Relaxed structures from a DFT study of the aqueous cleavage of the Si-N bond of Si(NHSiH3)2F-NHSiH3 (a cluster model of silicon nitride) by H2F3⁻; 3 further explicit waters

They can include metastable forms and fragments. Learned potentials proposed many of the starting structures.

The reactants' complex (4 F, 20 H, 3 N, 3 O and 4 Si atoms, charge -1, singlet), relaxed in B3LYP-D4 in a continuum of water:
34
pbc="F F F"
F 1.524 -1.224 0.591
Si 1.143 -0.18 -0.613
N 1.731 -0.839 -2.071
Si 0.783 -1.297 -3.45
N 1.903 1.307 -0.297
Si 2.927 2.217 -1.354
N -0.549 -0.045 -0.633
Si -1.439 1.371 -1.089
F -2.454 -1.995 0.427
F 0.711 2.243 2.254
F -1.606 -3.377 2.043
O -3.138 0.197 1.767
O 0.317 -1.803 3.091
O -0.841 0.642 3.14
H 2.728 -1.051 -2.133
H 1.727 -1.714 -4.515
H -0.04 -0.164 -3.942
H -0.14 -2.425 -3.161
H 1.639 1.758 0.587
H 2.254 2.564 -2.632
H 3.296 3.47 -0.651
H 4.167 1.475 -1.699
H -2.961 -0.641 1.272
H -1.587 2.361 0.008
H -2.792 0.956 -1.531
H -0.744 2.053 -2.209
H -2.015 -2.727 1.259
H -1.118 -0.839 -0.309
H -1.682 0.53 2.62
H -3.856 -0.017 2.381
H 0.884 -1.672 2.311
H -0.381 -2.421 2.772
H -0.422 -0.261 3.157
H 0.03 1.548 2.609

The products' complex (4 F, 20 H, 3 N, 3 O and 4 Si atoms, charge -1, singlet), relaxed in B3LYP-D4 in a continuum of water:
34
pbc="F F F"
F -0.273 -3.379 -1.031
Si -1.238 -1.962 -1.184
N 0.063 -1.18 -2.047
Si 1.416 -1.995 -2.773
N -1.458 -1.856 0.528
Si -2.534 -0.808 1.383
N 1.416 0.198 0.234
Si 1.478 -0.696 1.819
F -2.241 -0.544 -1.379
F -2.34 -2.813 -2.068
F 0.321 2.554 0.428
O -1.491 2.145 -1.497
O 2.355 4.169 -0.024
O -0.48 2.712 2.934
H 2.837 4.225 0.814
H 2.384 -2.461 -1.749
H 1.041 -3.152 -3.624
H 2.105 -0.998 -3.634
H -1.106 1.982 3.048
H -3.949 -0.915 0.94
H -2.481 -1.206 2.815
H -2.143 0.621 1.298
H 0.879 -0.303 -0.515
H 2.68 -0.175 2.501
H 0.253 -0.363 2.559
H 1.604 -2.13 1.507
H -0.2 2.648 1.986
H -0.18 -0.29 -2.484
H -0.837 2.296 -0.775
H 0.97 1.169 0.326
H 1.589 3.57 0.166
H -1.74 1.205 -1.42
H 2.356 0.35 -0.154
H -1.057 -2.618 1.072

An intermediate (4 F, 20 H, 3 N, 3 O and 4 Si atoms, charge -1, singlet), relaxed in B3LYP-D4 in a continuum of water:
34
pbc="F F F"
F -1.326 2.014 0.358
Si -1.155 0.511 -0.439
N -2.859 0.245 -0.465
Si -3.707 -1.073 -1.195
N -0.137 1.198 -1.668
Si 0.435 0.369 -3.082
N -0.274 -0.134 1.07
Si -1.32 -0.88 2.339
F -0.914 -1.062 -1.144
F 1.368 1.71 2.371
F 2.97 0.292 3.224
O 3.776 -0.33 0.634
O 1.682 -2.037 0.187
O 2.364 1.946 -0.14
H -3.436 0.992 -0.084
H -3.427 -1.221 -2.647
H -5.159 -0.788 -1.041
H -3.433 -2.382 -0.551
H -0.17 2.215 -1.738
H 1.405 -0.7 -2.74
H 1.138 1.38 -3.915
H -0.641 -0.23 -3.913
H 0.279 0.629 1.52
H -2.283 0.142 2.788
H -0.421 -1.285 3.441
H -1.986 -2.051 1.741
H 2.218 0.955 2.853
H 0.432 -0.847 0.767
H 3.357 0.473 0.241
H 3.637 -0.2 1.595
H 1.495 -2.02 -0.765
H 2.49 -1.475 0.299
H 1.598 1.66 -0.679
H 2.003 1.987 0.775

An intermediate (4 F, 20 H, 3 N, 3 O and 4 Si atoms, charge -1, singlet), relaxed in B3LYP-D4 in a continuum of water:
34
pbc="F F F"
F 0.232 -1.027 0.659
Si -1.2 -0.024 0.493
N -0.345 0.797 -0.945
Si -1.161 2.155 -1.815
N -2.121 -1.421 0.096
Si -1.605 -3.07 0.064
N -0.872 0.64 2.062
Si 0.175 -0.058 3.261
F -2.536 1.026 0.26
F 3.817 0.393 -0.788
F 2.143 1.941 -0.512
O 0.826 3.092 1.55
O 2.267 -1.849 -1.006
O 0.433 -1.131 -2.92
H -0.121 0.058 -1.655
H -2.401 1.649 -2.429
H -1.383 3.272 -0.882
H -0.207 2.559 -2.873
H -3.106 -1.26 -0.108
H -0.555 -3.339 -0.95
H -2.797 -3.888 -0.286
H -1.092 -3.549 1.373
H -1.611 1.239 2.431
H -0.099 -1.493 3.528
H 1.607 0.08 2.902
H -0.061 0.694 4.521
H 3.045 1.127 -0.652
H 0.606 1.134 -0.665
H 0.205 2.358 1.731
H 1.39 2.732 0.832
H 2.899 -1.099 -0.949
H 1.589 -1.633 -0.335
H 0.863 -0.657 -3.648
H 1.174 -1.447 -2.345

An intermediate (4 F, 20 H, 3 N, 3 O and 4 Si atoms, charge -1, singlet), relaxed in B3LYP-D4 in a continuum of water:
34
pbc="F F F"
F 1.921 1.603 -0.655
Si 0.785 0.317 -0.981
N 1.266 0.25 -2.652
Si 0.689 -0.811 -3.875
N 1.621 -0.698 0.201
Si 3.251 -0.404 0.721
N -0.515 1.327 -0.431
Si -0.385 2.923 0.196
F -0.356 -1.015 -1.306
F -1.487 1.053 2.951
F -1.306 -2.836 2.148
O -2.32 -1.856 0.246
O 0.164 -0.627 2.592
O -3.402 0.424 1.138
H 1.983 0.914 -2.935
H 1.42 -0.479 -5.13
H -0.764 -0.671 -4.164
H 0.936 -2.251 -3.592
H 1.395 -1.69 0.114
H 3.708 -1.627 1.435
H 4.215 -0.15 -0.383
H 3.329 0.731 1.673
H -2.765 -1.017 0.558
H 0.471 3.041 1.406
H -1.753 3.373 0.57
H 0.139 3.905 -0.794
H -0.744 0.331 2.77
H -1.447 0.919 -0.413
H -1.775 -2.407 1.278
H -1.593 -1.559 -0.356
H 0.662 -0.549 1.725
H -0.324 -1.482 2.519
H -2.768 0.71 1.834
H -4.248 0.305 1.594

An intermediate (4 F, 20 H, 3 N, 3 O and 4 Si atoms, charge -1, singlet), relaxed in B3LYP-D4 in a continuum of water:
34
pbc="F F F"
F -1.645 1.695 -0.133
Si -0.181 1.077 0.293
N 1.339 1.753 -0.08
Si 2.254 2.862 0.9
N -0.329 -0.497 1.207
Si -0.744 -0.496 2.963
N -0.239 0.08 -1.385
Si -0.766 0.957 -2.868
F -1.846 -1.957 -0.475
F -0.254 1.949 1.752
F 1.836 -1.873 0.884
O 2.396 -1.112 -1.531
O -3.897 -0.33 -0.183
O 0.156 -3.727 -0.152
H 1.815 1.455 -0.93
H 1.55 4.152 1.108
H 2.597 2.301 2.23
H 3.514 3.127 0.161
H -1 -1.127 0.69
H -0.928 -1.922 3.311
H 0.385 0.075 3.718
H -2.003 0.245 3.165
H -0.885 -0.731 -1.241
H -2.24 0.919 -2.911
H -0.187 0.248 -4.029
H -0.257 2.341 -2.798
H -0.622 -3.142 -0.31
H 0.695 -0.36 -1.541
H 2.401 -1.904 -2.087
H 2.259 -1.448 -0.6
H -3.162 -0.984 -0.305
H -3.441 0.525 -0.157
H 0.823 -3.117 0.24
H 0.608 -1.037 1.093
